Relaxed structures from a DFT study of these cases:
- the sublimation Ir2(cod)2(OEt)2(s) → Ir2(cod)2(OEt)2(g); molecular crystal, 2 formula units per primitive cell
- the sublimation 1/2 Ir2(cod)2(OEt)2(s) → IrC10H17O(g); molecular crystal, 2 formula units per primitive cell
- solid Ir2(cod)2(OEt)2; molecular crystal, 2 formula units per primitive cell
- gaseous Ir2(cod)2(OEt)2; 2 formula units per primitive cell
- gaseous IrC10H17O, the monomer of Ir2(cod)2(OEt)2; 2 formula units per primitive cell

They can include metastable forms, forms that only their symmetry keeps from distorting, and reference structures, such as a clean host or a free molecule. Many lattices were held, and may come from another functional.

The crystal (IrC10H17O), relaxed in rev-vdW-DF2 with the lattice free:
{"group": "P2/c", "cell": {"a": 12.411, "b": 6.279, "c": 16.662, "beta": 131.9}, "sites": [["C", "4g", 0.0786, 0.134, 0.9152], ["C", "4g", 0.1527, 0.0902, 0.0317], ["C", "4g", 0.1736, 0.0711, 0.8901], ["C", "4g", 0.2097, 0.3033, 0.5239], ["C", "4g", 0.2161, 0.1115, 0.5832], ["C", "4g", 0.2335, 0.4453, 0.2515], ["C", "4g", 0.32, 0.2401, 0.2883], ["C", "4g", 0.3345, 0.0803, 0.991], ["C", "4g", 0.3485, 0.3187, 0.5422], ["C", "4g", 0.4137, 0.1013, 0.5589], ["H", "4g", 0.0276, 0.0522, 0.6403], ["H", "4g", 0.0551, 0.3061, 0.9005], ["H", "4g", 0.1104, 0.1863, 0.0605], ["H", "4g", 0.1124, 0.2927, 0.4371], ["H", "4g", 0.1452, 0.0898, 0.3543], ["H", "4g", 0.1518, 0.1796, 0.8286], ["H", "4g", 0.1632, 0.4406, 0.2701], ["H", "4g", 0.1643, 0.4693, 0.164], ["H", "4g", 0.1983, 0.4508, 0.5535], ["H", "4g", 0.223, 0.1525, 0.6506], ["H", "4g", 0.247, 0.1008, 0.2477], ["H", "4g", 0.3066, 0.4166, 0.7933], ["H", "4g", 0.3282, 0.4061, 0.4753], ["H", "4g", 0.386, 0.219, 0.3758], ["H", "4g", 0.3957, 0.2009, 0.9878], ["H", "4g", 0.4289, 0.4138, 0.6156], ["H", "4g", 0.4701, 0.1066, 0.8975], ["Ir", "4g", 0.3792, 0.1115, 0.1366], ["O", "4g", 0.4147, 0.2468, 0.2671]]}

A free molecule (20 C, 34 H, 2 Ir and 2 O atoms), relaxed in rev-vdW-DF2:
58
pbc="F F F"
H 2.322 1.101 4.347
H 0.559 0.98 4.072
H 1.465 2.366 3.416
H -3.375 3.413 -1.568
H -1.652 3.703 -1.189
H -2.809 3.393 0.129
H 2.723 0.849 1.879
H 1.861 -0.565 2.532
H -3.169 1.063 -0.702
H -2.043 1.346 -2.052
H 2.149 2.938 -3.878
H 1.865 3.803 -2.362
H 1.314 -1.068 -3.899
H 2.381 0.33 -3.935
H 3.983 2.932 -1.894
H 3.759 1.484 -2.866
H 2.127 -1.872 -1.853
H 3.608 -1.135 -2.482
H -2.165 -2.869 3.921
H -2.488 -1.132 4.006
H -0.084 -4.199 0.657
H -1.518 -4.024 1.661
H -4.255 -1.765 2.612
H -3.382 -3.099 1.871
H -2.467 -3.756 -0.528
H -0.984 -3.025 -1.161
H -0.177 2.598 -2.602
H -0.388 0.198 -2.888
H 3.308 1.781 0.038
H 2.827 -0.595 0.023
H -0.161 -1.15 3.493
H 0.873 -2.276 1.609
H -3.645 -0.34 0.849
H -2.423 -1.136 -1.088
O 0.709 0.772 1.41
O -1.189 1.285 -0.144
C 1.514 1.287 3.621
C -2.544 3.125 -0.905
C 1.773 0.519 2.335
C -2.276 1.633 -1.01
C 2.006 2.796 -2.788
C 1.745 -0.275 -3.269
C 3.251 2.149 -2.149
C 2.58 -0.907 -2.139
C -2.205 -1.943 3.314
C -0.868 -3.484 0.955
C -3.273 -2.055 2.207
C -1.66 -3.036 -0.289
C 0.743 2.004 -2.506
C 0.622 0.587 -2.698
C 2.885 1.369 -0.887
C 2.599 -0.037 -0.897
C -0.836 -1.602 2.754
C -0.225 -2.287 1.651
C -2.933 -1.16 1.016
C -2.21 -1.632 -0.13
Ir 0.815 1.032 -0.648
Ir -0.96 -0.414 1.028

A free molecule (20 C, 34 H, 2 Ir and 2 O atoms), relaxed in rev-vdW-DF2:
58
pbc="F F F"
H 2.4 1.154 4.287
H 0.632 1.052 4.04
H 1.547 2.411 3.341
H -2.783 3.407 0.113
H -3.37 3.41 -1.577
H -1.64 3.694 -1.223
H 2.76 0.843 1.819
H 1.889 -0.545 2.515
H -3.166 1.069 -0.684
H -2.056 1.328 -2.05
H 2.121 2.862 -3.954
H 1.863 3.749 -2.446
H 1.257 -1.139 -3.91
H 2.333 0.251 -3.979
H 3.981 2.868 -1.995
H 3.734 1.409 -2.944
H 2.094 -1.921 -1.864
H 3.571 -1.201 -2.523
H -2.141 -2.77 4.008
H -2.441 -1.028 4.061
H -0.124 -4.194 0.743
H -1.54 -3.981 1.764
H -4.236 -1.669 2.707
H -3.389 -3.029 1.982
H -2.52 -3.746 -0.414
H -1.038 -3.049 -1.086
H -0.19 2.555 -2.643
H -0.422 0.153 -2.893
H 3.324 1.75 -0.038
H 2.825 -0.623 -0.015
H -0.122 -1.086 3.515
H 0.87 -2.264 1.64
H -3.635 -0.289 0.906
H -2.451 -1.14 -1.032
O 0.738 0.783 1.382
O -1.178 1.287 -0.153
C 1.585 1.335 3.568
C -2.532 3.125 -0.92
C 1.813 0.536 2.296
C -2.274 1.631 -1.009
C 1.992 2.735 -2.861
C 1.702 -0.34 -3.296
C 3.24 2.088 -2.23
C 2.548 -0.963 -2.169
C -2.178 -1.857 3.382
C -0.894 -3.464 1.037
C -3.263 -1.98 2.294
C -1.7 -3.032 -0.203
C 0.726 1.956 -2.552
C 0.593 0.538 -2.722
C 2.885 1.328 -0.953
C 2.59 -0.076 -0.939
C -0.814 -1.545 2.795
C -0.227 -2.261 1.699
C -2.93 -1.114 1.08
C -2.23 -1.618 -0.067
Ir 0.817 1.009 -0.68
Ir -0.948 -0.391 1.047

A free molecule (10 C, 17 H, 1 Ir and 1 O atoms), relaxed in rev-vdW-DF2:
29
pbc="F F F"
H 3.24 -2.215 2.684
H 1.659 -3.03 2.853
H 1.725 -1.265 2.629
H 2.682 -1.606 0.313
H 2.601 -3.368 0.545
H -2.566 2.225 0.703
H -1.95 1.203 2.008
H -1.901 1.05 -3.113
H -1.683 2.079 -1.705
H 0.003 2.4 1.551
H -0.377 2.642 -0.152
H 0.333 0.335 -3.166
H 0.582 1.948 -2.484
H -2.986 -0.444 0.624
H -2.609 -0.745 -1.746
H 1.328 0.546 1.002
H 1.722 -0.154 -1.294
O 0.781 -2.445 0.37
C 2.194 -2.218 2.339
C 2.122 -2.412 0.83
C -1.842 1.42 0.932
C -1.418 1.095 -2.124
C -0.399 1.896 0.659
C 0.11 0.965 -2.289
C -2.174 0.146 0.172
C -1.962 -0.02 -1.234
C 0.506 0.721 0.294
C 0.744 0.305 -1.084
Ir -0.466 -1.054 -0.119

A free molecule (10 C, 17 H, 1 Ir and 1 O atoms), relaxed in rev-vdW-DF2:
29
pbc="F F F"
H -2.429 -0.474 0.999
H -1.495 -0.157 2.578
H -3.185 -0.69 2.559
H -1.476 -2.61 3.082
H -2.487 -2.955 1.647
H 1.79 2.817 0.003
H 1.856 1.896 1.51
H -0.794 1.479 -2.867
H 0.795 1.782 -2.181
H 3.304 0.591 0.223
H 2.492 0.938 -1.3
H -0.555 -0.855 -2.874
H 1.131 -0.391 -3.139
H -0.503 2.142 1.237
H -1.773 1.546 -0.726
H 2.053 -1.396 0.474
H 0.55 -2.196 -1.232
O -0.545 -2.323 1.24
C -2.213 -0.834 2.059
C -1.706 -2.28 2.049
C 1.537 1.839 0.456
C -0.084 1.123 -2.104
C 2.31 0.699 -0.24
C 0.301 -0.341 -2.406
C 0.037 1.6 0.447
C -0.715 1.255 -0.72
C 1.56 -0.626 -0.133
C 0.658 -1.107 -1.151
Ir -0.414 -0.473 0.511
